Relaxed point defects in Be2Zn4As3N9 (P21)

Each is one defect in a periodic cell, named by the atoms that it adds and removes. Nearby atoms may have rearranged, and its site needn't be the most stable one. Unless it was free, the lattice is the bulk crystal's, which may come from another functional.

Al in place of one Zn atom (AlAs24Be16N72Zn31, charge +1), loosely relaxed in r2SCAN:
144
Lattice="-10.7285 0 0.0008 -5.3643 10.0381 0.0004 -2.6711 0 -13.9702" pbc="T T T"
Zn -6.249 0.005 -13.953
N -15.039 4.517 -13.955
N -9.68 4.51 -13.955
N -9.68 9.538 -13.955
Al -16.981 10.011 -13.955
Zn -11.6 5.03 -13.941
Zn -6.237 5.007 -13.945
N -15.155 9.558 -13.931
Be -12.461 2.516 -12.456
Be -7.087 2.536 -12.47
As -14.205 4.937 -12.45
Be -7.084 7.549 -12.474
Be -12.459 7.553 -12.474
N -17.924 9.323 -12.506
As -8.855 9.978 -12.457
N -12.595 4.232 -12.432
N -7.235 4.254 -12.418
As -8.844 4.944 -12.449
N -12.633 9.274 -12.445
As -14.234 9.974 -12.434
N -8.812 1.791 -12.315
N -3.439 1.793 -12.314
N -14.165 6.806 -12.316
N -8.794 6.815 -12.32
N -11.51 1.989 -11.095
N -6.147 1.993 -11.097
N -11.508 7.027 -11.1
N -6.15 7.034 -11.097
As -9.809 2.439 -10.887
As -4.447 2.436 -10.888
N -15.04 4.303 -10.909
N -9.678 4.305 -10.908
Zn -11.644 5.019 -10.876
Zn -6.278 5.027 -10.869
As -15.168 7.448 -10.892
As -9.801 7.449 -10.899
N -15.048 9.321 -10.901
N -9.649 9.321 -10.923
Zn -17.006 10.03 -10.853
Zn -11.647 10.032 -10.883
N -9.049 1.764 -9.452
N -3.683 1.763 -9.453
N -14.412 6.782 -9.451
N -9.048 6.783 -9.455
Zn -12.559 2.522 -9.429
Zn -7.193 2.521 -9.432
Zn -12.556 7.538 -9.431
Zn -7.193 7.535 -9.424
Be -8.961 0.037 -9.304
Be -3.596 0.039 -9.307
Be -14.326 5.054 -9.31
Be -8.962 5.055 -9.309
N -12.655 4.523 -9.211
N -7.292 4.523 -9.209
N -12.654 9.541 -9.214
N -7.292 9.539 -9.209
N -4.565 4.524 -7.95
N -9.931 9.542 -7.952
N -9.928 4.524 -7.949
N -15.293 9.543 -7.945
Zn -9.764 2.523 -7.753
Zn -4.401 2.522 -7.754
As -11.642 4.98 -7.836
As -6.279 4.98 -7.834
Zn -15.129 7.54 -7.752
Zn -9.766 7.54 -7.755
As -17.006 10.002 -7.83
As -11.644 10 -7.836
N -11.724 1.797 -7.667
N -6.361 1.796 -7.667
N -11.724 6.816 -7.668
N -6.358 6.816 -7.666
N -12.402 4.308 -6.308
N -7.039 4.306 -6.307
N -12.404 9.324 -6.307
N -7.039 9.323 -6.308
Zn -9 0.008 -6.211
Zn -3.634 0.012 -6.218
Zn -14.363 5.033 -6.218
Zn -8.999 5.031 -6.216
As -12.485 2.473 -6.141
As -7.12 2.471 -6.139
As -12.482 7.486 -6.139
As -7.119 7.486 -6.139
N -8.833 2.01 -6.022
N -3.468 2.014 -6.023
N -14.197 7.036 -6.018
N -8.832 7.032 -6.023
N -11.47 2.013 -4.767
N -6.104 2.013 -4.767
N -11.466 7.034 -4.767
N -6.104 7.034 -4.765
Be -9.801 2.549 -4.669
Be -4.436 2.549 -4.664
Be -15.164 7.561 -4.656
Be -9.796 7.563 -4.661
Zn -11.579 0.014 -4.54
Zn -6.197 0.013 -4.55
N -9.715 4.274 -4.513
N -4.351 4.278 -4.518
Zn -11.569 5.032 -4.542
Zn -6.206 5.032 -4.544
N -15.09 9.29 -4.494
N -9.709 9.292 -4.514
N -9.084 1.798 -3.071
N -3.727 1.794 -3.065
Zn -12.496 2.516 -3.114
Zn -7.112 2.517 -3.108
As -8.952 4.941 -3.074
As -3.593 4.944 -3.075
N -14.448 6.819 -3.057
N -9.085 6.808 -3.059
Zn -12.481 7.526 -3.109
Zn -7.124 7.529 -3.108
As -14.305 9.977 -3.085
As -8.962 9.967 -3.07
N -12.614 4.515 -2.877
N -7.246 4.514 -2.876
N -12.609 9.533 -2.882
N -7.253 9.53 -2.868
N -4.596 4.297 -1.655
N -9.975 9.315 -1.651
N -11.541 1.749 -1.554
N -9.944 4.27 -1.64
N -11.529 6.763 -1.552
N -15.24 9.347 -1.576
Be -6.314 0.03 -1.51
Be -0.973 0.042 -1.495
N -6.173 1.743 -1.545
As -9.926 2.417 -1.536
As -4.557 2.433 -1.521
Be -11.675 5.039 -1.499
Be -6.307 5.044 -1.503
N -6.164 6.776 -1.548
As -4.547 7.44 -1.514
As -9.918 7.451 -1.521
N -9.093 1.866 -0.033
N -3.726 2.005 -0.016
Zn -7.165 2.514 -0.021
Zn -1.807 2.519 -0.027
N -14.444 7.025 -0.009
N -9.086 7.025 -0.016
Zn -12.514 7.499 -0.021
Zn -7.165 7.529 -0.022

Al in place of one Zn atom (AlAs24Be16N72Zn31, charge -1), loosely relaxed in r2SCAN:
144
Lattice="-10.7285 0 0.0008 -5.3643 10.0381 0.0004 -2.6711 0 -13.9702" pbc="T T T"
Zn -4.529 2.563 -13.962
Zn -6.272 5.007 -13.968
N -9.667 9.531 -13.966
Zn -11.601 10.012 -13.957
Al -11.595 0.11 -13.912
N -11.735 2.006 -13.87
N -15.056 4.535 -13.937
N -9.687 4.494 -13.939
N -15.166 9.564 -13.915
Be -7.105 2.522 -12.468
As -8.847 4.942 -12.456
Be -12.463 7.544 -12.486
Be -7.068 7.535 -12.53
N -17.911 9.34 -12.514
As -8.846 9.984 -12.473
Be -12.449 2.581 -12.436
N -7.246 4.232 -12.409
N -12.611 4.282 -12.398
As -14.224 4.96 -12.447
N -12.634 9.266 -12.439
As -14.236 9.968 -12.433
N -8.814 1.784 -12.298
N -3.446 1.805 -12.305
N -14.178 6.827 -12.311
N -8.801 6.813 -12.317
N -11.517 2.007 -11.062
N -6.151 1.986 -11.089
N -11.511 7.04 -11.093
N -6.159 7.042 -11.093
Zn -11.648 0.002 -10.856
As -9.812 2.444 -10.882
As -4.451 2.439 -10.889
N -15.054 4.309 -10.896
N -9.682 4.31 -10.899
Zn -11.642 5.038 -10.865
Zn -6.287 5.032 -10.884
As -15.178 7.456 -10.892
As -9.799 7.451 -10.907
N -15.049 9.326 -10.888
N -9.641 9.321 -10.926
Zn -11.642 10.023 -10.887
N -3.689 1.764 -9.45
N -14.418 6.784 -9.451
N -9.052 6.785 -9.455
N -9.047 1.765 -9.449
Zn -12.567 2.529 -9.418
Zn -7.194 2.522 -9.435
Zn -12.56 7.536 -9.43
Zn -7.196 7.535 -9.427
Be -8.964 0.038 -9.302
Be -3.6 0.039 -9.313
Be -14.337 5.056 -9.312
Be -8.97 5.056 -9.315
N -12.664 4.529 -9.205
N -7.297 4.524 -9.211
N -12.657 9.539 -9.214
N -7.295 9.539 -9.206
N -9.935 4.525 -7.952
N -4.57 4.521 -7.952
N -9.934 9.537 -7.956
N -15.292 9.544 -7.935
Zn -9.767 2.523 -7.756
Zn -4.404 2.519 -7.751
As -11.649 4.978 -7.83
As -6.284 4.975 -7.835
Zn -9.769 7.535 -7.754
As -17.007 9.999 -7.828
As -11.648 9.995 -7.835
N -11.727 1.794 -7.671
N -6.36 1.791 -7.677
N -11.727 6.813 -7.665
N -6.364 6.811 -7.665
Zn -15.132 7.539 -7.749
N -12.41 4.297 -6.31
N -7.042 4.294 -6.314
N -12.409 9.318 -6.312
N -7.033 9.318 -6.306
Zn -14.372 5.024 -6.204
Zn -8.999 5.033 -6.212
Zn -14.378 10.032 -6.166
Zn -8.996 10.022 -6.209
As -12.486 2.459 -6.137
As -7.125 2.456 -6.145
As -12.49 7.482 -6.131
As -7.118 7.481 -6.126
N -8.838 2.006 -6.049
N -3.466 1.982 -6.04
N -14.204 7.03 -6.031
N -8.834 7.033 -6.029
N -11.464 1.995 -4.78
N -6.107 1.967 -4.79
N -11.478 7.035 -4.761
N -6.111 7.021 -4.759
Be -4.448 2.503 -4.68
Be -9.78 2.575 -4.666
N -4.37 4.2 -4.551
Be -15.145 7.517 -4.604
Be -9.798 7.54 -4.64
N -9.727 4.294 -4.537
Zn -11.572 5.033 -4.53
Zn -6.205 5.019 -4.529
N -9.705 9.268 -4.51
Zn -16.927 10.03 -4.514
Zn -11.572 10.006 -4.521
N -15.083 9.265 -4.446
N -9.041 1.895 -3.208
As -8.94 0.025 -3.063
N -3.741 1.757 -3.073
Zn -12.504 2.519 -3.139
Zn -7.107 2.518 -3.126
As -3.588 4.887 -3.119
N -14.452 6.677 -3.133
N -9.097 6.787 -3.059
Zn -12.562 7.486 -3.09
As -8.947 9.939 -3.065
As -8.977 4.894 -3.049
Zn -7.104 7.487 -3.049
N -12.607 4.481 -2.897
N -7.255 4.49 -2.897
N -12.622 9.507 -2.869
N -7.234 9.519 -2.849
N -4.587 4.243 -1.68
N -9.976 9.299 -1.651
N -6.182 1.722 -1.554
N -9.952 4.23 -1.645
As -4.58 7.509 -1.591
Be -6.321 0.012 -1.525
N -9.859 0.17 -1.528
Be -0.952 0.168 -1.491
N -11.67 1.87 -1.527
As -9.928 2.211 -1.528
As -4.562 2.406 -1.525
Be -11.654 4.99 -1.508
Be -6.32 5.002 -1.511
N -6.168 6.646 -1.543
N -11.546 6.746 -1.549
As -9.932 7.425 -1.522
Zn -7.139 7.5 -0.081
N -3.757 1.971 -0.002
Zn -7.149 2.522 -0.025
Zn -8.956 4.977 -0.012
N -9.088 7.011 -0.016
N -3.756 6.956 -0.014
Zn -12.596 7.484 -0.05

Al in place of one Zn atom (AlAs24Be16N72Zn31, atomic moments summing to 0.8 μB), loosely relaxed in r2SCAN:
144
Lattice="-10.7285 0 0.0008 -5.3643 10.0381 0.0004 -2.6711 0 -13.9702" pbc="T T T"
N -15.048 4.522 -13.952
Zn -6.256 5.001 -13.965
N -9.68 9.549 -13.956
Zn -11.613 10.03 -13.954
Al -11.62 0.058 -13.939
N -9.683 4.502 -13.948
Zn -11.6 5.035 -13.945
N -15.17 9.57 -13.919
Be -7.097 2.53 -12.469
Be -12.459 2.552 -12.455
As -8.846 4.947 -12.453
As -14.218 4.95 -12.454
Be -7.08 7.546 -12.497
Be -12.468 7.556 -12.479
N -17.919 9.339 -12.505
As -8.853 9.984 -12.461
N -7.241 4.245 -12.416
N -12.603 4.261 -12.422
N -12.639 9.274 -12.44
As -14.241 9.972 -12.431
N -8.815 1.79 -12.307
N -3.443 1.803 -12.31
N -14.177 6.818 -12.317
N -8.803 6.817 -12.32
N -11.515 2.001 -11.092
N -6.151 1.992 -11.094
N -11.515 7.035 -11.098
N -6.159 7.041 -11.092
As -9.812 2.444 -10.885
As -4.45 2.44 -10.891
N -15.047 4.309 -10.906
N -9.682 4.31 -10.905
Zn -11.646 5.03 -10.872
Zn -6.284 5.032 -10.878
As -15.178 7.454 -10.893
As -9.805 7.451 -10.903
N -15.052 9.325 -10.891
N -9.65 9.323 -10.921
Zn -17.011 10.037 -10.852
Zn -11.648 10.03 -10.883
N -3.688 1.765 -9.454
N -14.418 6.783 -9.454
N -9.054 6.784 -9.456
N -9.052 1.766 -9.45
Zn -12.563 2.523 -9.428
Zn -7.196 2.521 -9.433
Zn -12.561 7.537 -9.43
Zn -7.198 7.536 -9.423
Be -8.965 0.038 -9.299
Be -3.602 0.039 -9.309
Be -14.334 5.054 -9.313
Be -8.968 5.056 -9.313
N -12.662 4.523 -9.211
N -7.297 4.523 -9.212
N -12.659 9.54 -9.213
N -7.296 9.54 -9.206
N -9.934 4.522 -7.952
N -4.571 4.519 -7.955
N -9.937 9.538 -7.953
N -15.293 9.545 -7.933
Zn -4.405 2.517 -7.753
As -11.649 4.976 -7.834
As -6.285 4.975 -7.834
Zn -15.133 7.54 -7.754
Zn -9.77 7.536 -7.754
As -17.008 9.999 -7.826
As -11.651 9.995 -7.832
N -11.726 1.795 -7.671
N -6.365 1.791 -7.671
Zn -9.767 2.52 -7.748
N -11.727 6.811 -7.668
N -6.364 6.811 -7.665
N -12.408 4.298 -6.309
N -7.043 4.294 -6.309
N -12.411 9.316 -6.308
N -7.037 9.317 -6.305
Zn -14.371 5.026 -6.216
Zn -8.999 5.031 -6.218
Zn -14.376 10.033 -6.171
Zn -9 10.028 -6.213
As -12.487 2.461 -6.14
As -7.125 2.457 -6.138
As -12.49 7.48 -6.137
As -7.119 7.48 -6.13
N -8.839 2.006 -6.022
N -3.467 1.987 -6.036
N -14.205 7.032 -6.033
N -8.835 7.031 -6.025
N -11.466 2.001 -4.775
N -6.112 1.978 -4.774
N -11.475 7.032 -4.764
N -6.108 7.024 -4.76
Be -4.446 2.507 -4.679
Be -9.796 2.562 -4.656
Be -9.802 7.555 -4.654
N -4.364 4.209 -4.552
Be -15.15 7.533 -4.628
Zn -11.572 0 -4.528
N -9.718 4.286 -4.523
Zn -11.572 5.03 -4.536
Zn -6.197 5.021 -4.539
N -9.714 9.28 -4.51
Zn -11.583 10.017 -4.525
N -15.088 9.28 -4.449
N -3.733 1.77 -3.068
N -9.083 1.856 -3.096
Zn -12.497 2.491 -3.123
Zn -7.114 2.511 -3.116
As -8.954 4.94 -3.075
As -3.576 4.885 -3.122
N -14.43 6.691 -3.148
N -9.091 6.807 -3.06
Zn -12.539 7.505 -3.104
Zn -7.104 7.519 -3.074
As -8.956 9.95 -3.066
As -14.338 10.024 -3.028
N -12.597 4.467 -2.887
N -7.25 4.499 -2.89
N -12.637 9.524 -2.865
N -7.243 9.533 -2.853
N -4.588 4.262 -1.68
N -9.983 9.309 -1.651
N -9.945 4.295 -1.64
N -11.546 6.762 -1.552
As -4.55 7.427 -1.566
Be -6.329 0.021 -1.517
Be -0.93 0.108 -1.489
N -6.179 1.733 -1.55
N -11.567 1.816 -1.537
As -9.93 2.437 -1.532
As -4.56 2.418 -1.525
Be -11.684 5.03 -1.506
Be -6.312 5.018 -1.51
N -6.181 6.702 -1.537
As -9.933 7.445 -1.521
N -15.273 9.702 -1.514
Zn -7.15 7.534 -0.053
N -9.086 1.951 0.001
N -3.74 1.99 -0.011
Zn -7.152 2.52 -0.023
Zn -1.831 2.533 -0.012
N -9.09 7.034 -0.016
N -3.742 6.981 0.001
Zn -12.569 7.501 -0.036

Al in place of one Zn atom (AlAs24Be16N72Zn31, charge +1), relaxed in HSE06:
144
Lattice="-10.7285 0 0.0008 -5.3643 10.0381 0.0004 -2.6711 0 -13.9702" pbc="T T T"
Al -16.982 10.012 -13.959
Zn -6.251 0.003 -13.948
N -15.034 4.523 -13.948
N -9.673 4.516 -13.948
Zn -11.6 5.027 -13.94
Zn -6.238 5.008 -13.94
N -9.675 9.543 -13.947
N -15.152 9.57 -13.923
Be -12.461 2.516 -12.46
Be -7.086 2.536 -12.475
Be -7.083 7.549 -12.478
Be -12.462 7.553 -12.479
N -17.93 9.325 -12.512
As -8.851 9.98 -12.457
N -12.6 4.23 -12.432
N -7.24 4.251 -12.417
As -14.203 4.935 -12.449
As -8.84 4.943 -12.448
N -12.644 9.271 -12.446
As -14.237 9.975 -12.431
N -8.812 1.783 -12.307
N -3.435 1.786 -12.306
N -14.165 6.796 -12.304
N -8.792 6.806 -12.311
N -11.5 1.997 -11.107
N -6.136 1.998 -11.109
N -11.5 7.033 -11.112
N -6.142 7.04 -11.106
As -9.805 2.44 -10.896
As -4.442 2.436 -10.898
N -15.03 4.295 -10.919
N -9.669 4.298 -10.919
Zn -11.642 5.017 -10.875
Zn -6.277 5.023 -10.867
As -15.167 7.449 -10.896
As -9.799 7.448 -10.906
N -15.041 9.312 -10.909
N -9.64 9.311 -10.934
Zn -17.003 10.03 -10.855
Zn -11.65 10.029 -10.884
N -9.055 1.765 -9.464
N -3.689 1.764 -9.465
N -14.419 6.782 -9.461
N -9.056 6.783 -9.465
Zn -12.559 2.522 -9.437
Zn -7.192 2.52 -9.44
Zn -12.556 7.535 -9.436
Zn -7.196 7.531 -9.427
Be -8.964 0.04 -9.305
Be -3.599 0.042 -9.31
Be -14.329 5.056 -9.311
Be -8.966 5.057 -9.311
N -12.657 4.53 -9.204
N -7.294 4.53 -9.201
N -12.657 9.547 -9.206
N -7.294 9.546 -9.205
N -9.938 4.531 -7.953
N -4.573 4.53 -7.954
N -9.939 9.549 -7.958
N -15.302 9.55 -7.948
Zn -9.767 2.52 -7.756
Zn -4.404 2.519 -7.757
As -11.645 4.982 -7.835
As -6.281 4.98 -7.833
Zn -15.132 7.537 -7.752
Zn -9.77 7.538 -7.757
As -17.01 10.002 -7.832
As -11.647 10.002 -7.837
N -11.734 1.789 -7.658
N -6.37 1.789 -7.657
N -11.734 6.807 -7.655
N -6.367 6.806 -7.653
N -12.393 4.299 -6.318
N -7.031 4.298 -6.317
N -12.396 9.318 -6.319
N -7.029 9.317 -6.319
Zn -8.998 0.006 -6.205
Zn -3.631 0.009 -6.216
Zn -14.359 5.031 -6.215
Zn -8.996 5.029 -6.213
As -12.482 2.474 -6.142
As -7.117 2.472 -6.141
As -12.48 7.491 -6.138
As -7.117 7.49 -6.138
N -8.823 2.017 -6.017
N -3.459 2.02 -6.019
N -14.188 7.044 -6.011
N -8.823 7.04 -6.018
N -11.469 2.021 -4.774
N -6.101 2.02 -4.776
N -11.465 7.04 -4.773
N -6.104 7.041 -4.77
Be -4.431 2.549 -4.662
Be -9.799 2.551 -4.667
Be -15.163 7.563 -4.651
Be -9.794 7.564 -4.659
Zn -11.583 0.015 -4.532
Zn -6.193 0.012 -4.548
N -9.709 4.273 -4.503
N -4.343 4.278 -4.508
Zn -11.568 5.03 -4.536
Zn -6.203 5.031 -4.539
N -15.089 9.29 -4.481
N -9.701 9.291 -4.504
N -9.09 1.788 -3.062
N -3.736 1.785 -3.052
Zn -12.498 2.513 -3.113
Zn -7.111 2.516 -3.11
As -8.954 4.937 -3.067
As -3.595 4.943 -3.069
Zn -12.483 7.524 -3.108
Zn -7.128 7.525 -3.106
As -14.304 9.976 -3.079
As -8.965 9.966 -3.064
N -14.457 6.81 -3.047
N -9.096 6.797 -3.048
N -12.623 4.52 -2.865
N -7.253 4.521 -2.866
N -12.613 9.539 -2.876
N -7.263 9.535 -2.853
N -4.596 4.293 -1.664
N -9.976 9.309 -1.66
N -11.534 1.748 -1.556
N -9.944 4.265 -1.65
N -15.235 9.338 -1.587
Be -6.314 0.032 -1.512
Be -0.978 0.045 -1.488
N -6.164 1.743 -1.547
As -9.928 2.419 -1.541
As -4.559 2.437 -1.522
Be -11.677 5.042 -1.492
Be -6.306 5.046 -1.498
N -11.523 6.765 -1.549
N -6.154 6.777 -1.549
As -4.545 7.441 -1.514
As -9.92 7.452 -1.523
N -9.1 1.87 -0.044
N -3.731 2.01 -0.024
Zn -7.163 2.513 -0.025
Zn -1.805 2.517 -0.03
N -14.449 7.032 -0.014
N -9.094 7.03 -0.022
Zn -12.514 7.503 -0.019
Zn -7.165 7.527 -0.025

Al in place of one Zn atom (AlAs24Be16N72Zn31, atomic moments summing to 0.8 μB), relaxed in HSE06:
144
Lattice="-10.7285 0 0.0008 -5.3643 10.0381 0.0004 -2.6711 0 -13.9702" pbc="T T T"
Zn -6.257 5.002 -13.962
Al -11.623 0.065 -13.946
N -15.041 4.532 -13.945
N -9.676 4.506 -13.941
Zn -11.6 5.032 -13.942
N -15.167 9.583 -13.911
N -9.674 9.554 -13.949
Zn -11.613 10.03 -13.949
Be -7.095 2.531 -12.475
Be -12.459 2.552 -12.458
As -8.841 4.945 -12.452
As -14.215 4.95 -12.45
Be -7.077 7.546 -12.508
Be -12.469 7.556 -12.485
N -17.924 9.342 -12.512
As -8.85 9.984 -12.461
N -7.246 4.243 -12.416
N -12.61 4.259 -12.421
N -12.65 9.272 -12.442
As -14.243 9.974 -12.428
N -8.813 1.783 -12.298
N -3.44 1.794 -12.303
N -14.175 6.81 -12.307
N -8.798 6.807 -12.31
N -11.505 2.006 -11.101
N -6.14 1.996 -11.106
N -11.504 7.041 -11.109
N -6.151 7.046 -11.104
As -9.808 2.445 -10.894
As -4.446 2.438 -10.899
N -15.039 4.299 -10.917
N -9.673 4.302 -10.916
Zn -11.645 5.027 -10.871
Zn -6.284 5.028 -10.876
As -9.8 7.45 -10.909
As -15.175 7.453 -10.899
N -15.046 9.316 -10.9
N -9.64 9.312 -10.932
Zn -17.011 10.034 -10.854
Zn -11.65 10.027 -10.885
N -9.059 1.765 -9.461
N -3.695 1.763 -9.465
N -14.426 6.781 -9.464
N -9.061 6.782 -9.465
Zn -12.565 2.52 -9.434
Zn -7.196 2.517 -9.441
Zn -12.563 7.533 -9.436
Zn -7.201 7.53 -9.428
Be -8.969 0.039 -9.3
Be -3.605 0.039 -9.311
Be -14.338 5.054 -9.315
Be -8.972 5.055 -9.315
N -12.664 4.529 -9.203
N -7.299 4.528 -9.204
N -12.662 9.545 -9.206
N -7.297 9.544 -9.2
N -9.943 4.526 -7.955
N -4.58 4.523 -7.959
N -9.947 9.542 -7.959
N -15.303 9.55 -7.936
Zn -4.408 2.512 -7.756
As -11.652 4.976 -7.832
As -6.287 4.974 -7.834
Zn -15.136 7.536 -7.754
Zn -9.774 7.531 -7.756
As -17.012 9.998 -7.826
As -11.655 9.995 -7.833
N -11.736 1.785 -7.66
N -6.375 1.782 -7.66
Zn -9.77 2.514 -7.75
N -11.737 6.801 -7.657
N -6.372 6.799 -7.653
N -12.4 4.29 -6.319
N -7.035 4.286 -6.32
N -12.403 9.309 -6.318
N -7.03 9.308 -6.316
Zn -14.368 5.021 -6.213
Zn -8.997 5.027 -6.215
Zn -14.375 10.03 -6.164
Zn -8.999 10.026 -6.211
As -12.483 2.462 -6.14
As -7.122 2.459 -6.14
As -12.487 7.482 -6.137
As -7.117 7.481 -6.132
N -8.83 2.012 -6.017
N -3.457 1.993 -6.032
N -14.195 7.037 -6.026
N -8.826 7.037 -6.02
N -11.465 2.006 -4.781
N -6.109 1.989 -4.783
N -11.474 7.04 -4.77
N -6.107 7.027 -4.767
Be -4.441 2.511 -4.677
Be -9.794 2.562 -4.652
Be -9.799 7.557 -4.651
Be -15.148 7.529 -4.621
N -4.353 4.209 -4.538
N -9.716 4.286 -4.512
Zn -11.574 5.03 -4.529
Zn -6.194 5.018 -4.533
N -9.707 9.28 -4.499
Zn -16.936 10.033 -4.52
Zn -11.58 10.021 -4.52
N -15.084 9.278 -4.434
N -3.741 1.762 -3.057
N -9.089 1.853 -3.089
Zn -12.498 2.495 -3.124
Zn -7.114 2.511 -3.117
As -8.957 4.939 -3.069
As -3.582 4.886 -3.111
N -14.443 6.689 -3.128
N -9.101 6.798 -3.05
Zn -12.541 7.512 -3.103
Zn -7.106 7.517 -3.076
As -8.958 9.95 -3.059
As -14.337 10.029 -3.023
N -12.609 4.479 -2.875
N -7.259 4.506 -2.879
N -12.643 9.538 -2.855
N -7.252 9.538 -2.84
N -9.944 4.286 -1.65
N -4.589 4.256 -1.688
N -9.983 9.302 -1.66
N -6.171 1.734 -1.551
N -11.541 6.765 -1.551
As -4.554 7.434 -1.571
Be -6.328 0.025 -1.514
Be -0.923 0.112 -1.481
N -11.562 1.818 -1.541
As -9.931 2.434 -1.536
As -4.562 2.419 -1.528
Be -11.682 5.034 -1.501
Be -6.314 5.019 -1.505
N -6.172 6.7 -1.539
As -9.934 7.446 -1.524
N -15.275 9.71 -1.522
Zn -7.149 7.531 -0.053
N -9.092 1.962 -0.007
N -3.744 1.998 -0.02
Zn -7.15 2.518 -0.025
Zn -1.826 2.535 -0.017
N -9.097 7.038 -0.023
N -3.748 6.989 -0.015
Zn -12.567 7.508 -0.035

Al in place of one Zn atom (AlAs24Be16N72Zn31, charge -1), loosely relaxed in HSE06:
144
Lattice="-10.7285 0 0.0008 -5.3643 10.0381 0.0004 -2.6711 0 -13.9702" pbc="T T T"
Zn -4.524 2.568 -13.963
Zn -6.271 5.012 -13.967
N -9.664 9.544 -13.957
Zn -11.605 10.02 -13.956
Al -11.595 0.11 -13.915
N -11.744 2.011 -13.887
N -15.047 4.544 -13.931
N -9.682 4.499 -13.935
N -15.158 9.574 -13.908
Be -7.105 2.525 -12.473
As -8.846 4.942 -12.456
Be -12.464 7.547 -12.491
Be -7.065 7.534 -12.535
N -17.916 9.34 -12.517
As -8.842 9.984 -12.47
Be -12.446 2.579 -12.443
N -7.252 4.234 -12.409
N -12.614 4.278 -12.398
As -14.219 4.958 -12.443
N -12.641 9.266 -12.44
As -14.234 9.968 -12.43
N -8.811 1.776 -12.29
N -3.443 1.795 -12.296
N -14.174 6.816 -12.302
N -8.798 6.803 -12.311
N -11.506 2.01 -11.074
N -6.14 1.993 -11.101
N -11.501 7.045 -11.103
N -6.149 7.046 -11.101
As -9.807 2.444 -10.89
As -4.446 2.437 -10.897
N -15.044 4.299 -10.906
N -9.673 4.301 -10.91
Zn -11.641 5.035 -10.866
Zn -6.286 5.028 -10.882
As -9.795 7.449 -10.916
As -15.174 7.453 -10.899
N -15.041 9.316 -10.898
N -9.632 9.311 -10.936
Zn -17.011 10.035 -10.857
Zn -11.643 10.023 -10.888
N -9.053 1.763 -9.46
N -3.695 1.761 -9.461
N -14.426 6.782 -9.46
N -9.06 6.782 -9.466
Zn -12.567 2.525 -9.425
Zn -7.194 2.518 -9.442
Zn -12.562 7.531 -9.435
Zn -7.199 7.528 -9.43
Be -8.967 0.038 -9.303
Be -3.603 0.038 -9.314
Be -14.341 5.054 -9.313
Be -8.973 5.055 -9.318
N -12.666 4.533 -9.198
N -7.299 4.528 -9.203
N -12.66 9.543 -9.207
N -7.296 9.543 -9.2
N -9.945 4.53 -7.956
N -4.579 4.523 -7.956
N -9.944 9.54 -7.96
N -15.302 9.547 -7.939
Zn -9.77 2.519 -7.759
Zn -4.406 2.512 -7.753
As -11.653 4.977 -7.828
As -6.287 4.974 -7.833
Zn -9.772 7.529 -7.756
As -17.011 9.997 -7.826
As -11.652 9.994 -7.834
N -11.735 1.783 -7.661
N -6.368 1.781 -7.667
N -11.736 6.802 -7.654
N -6.372 6.799 -7.654
Zn -15.135 7.533 -7.749
N -12.403 4.287 -6.319
N -7.033 4.284 -6.322
N -12.402 9.308 -6.321
N -7.027 9.307 -6.317
Zn -14.372 5.018 -6.2
Zn -8.995 5.029 -6.208
Zn -14.377 10.03 -6.163
Zn -8.996 10.022 -6.206
As -12.481 2.459 -6.138
As -7.121 2.456 -6.147
As -12.486 7.481 -6.132
As -7.114 7.479 -6.128
N -8.828 2.013 -6.045
N -3.456 1.99 -6.035
N -14.193 7.033 -6.026
N -8.825 7.038 -6.024
N -11.463 2.001 -4.785
N -6.104 1.979 -4.797
N -11.476 7.042 -4.766
N -6.108 7.024 -4.767
Be -4.444 2.508 -4.677
Be -9.776 2.575 -4.661
Be -15.142 7.517 -4.599
Be -9.795 7.542 -4.637
N -4.361 4.203 -4.535
N -9.722 4.293 -4.526
Zn -11.573 5.032 -4.522
Zn -6.203 5.016 -4.519
N -9.698 9.269 -4.499
Zn -16.927 10.028 -4.509
Zn -11.568 10.011 -4.518
N -15.078 9.265 -4.433
N -9.052 1.89 -3.199
As -8.948 0.027 -3.055
N -3.751 1.75 -3.062
Zn -12.507 2.518 -3.139
Zn -7.107 2.52 -3.127
As -3.593 4.89 -3.104
N -14.459 6.677 -3.122
N -9.106 6.779 -3.051
Zn -12.562 7.49 -3.088
Zn -7.107 7.488 -3.055
As -8.952 9.941 -3.057
As -8.982 4.896 -3.042
N -12.618 4.488 -2.885
N -7.266 4.498 -2.884
N -12.634 9.521 -2.862
N -7.246 9.527 -2.84
N -9.953 4.217 -1.654
N -4.59 4.238 -1.685
N -9.978 9.292 -1.661
N -6.175 1.724 -1.556
As -4.578 7.509 -1.595
Be -6.324 0.015 -1.524
N -9.866 0.173 -1.53
Be -0.953 0.171 -1.486
N -11.663 1.871 -1.528
As -9.93 2.209 -1.536
As -4.563 2.408 -1.529
Be -11.65 4.992 -1.504
Be -6.321 5.011 -1.506
N -11.539 6.747 -1.548
N -6.162 6.653 -1.546
As -9.933 7.427 -1.525
Zn -7.139 7.506 -0.081
N -3.762 1.985 -0.011
Zn -7.147 2.52 -0.028
Zn -8.958 4.979 -0.012
N -9.095 7.02 -0.023
N -3.761 6.968 -0.024
Zn -12.594 7.487 -0.048
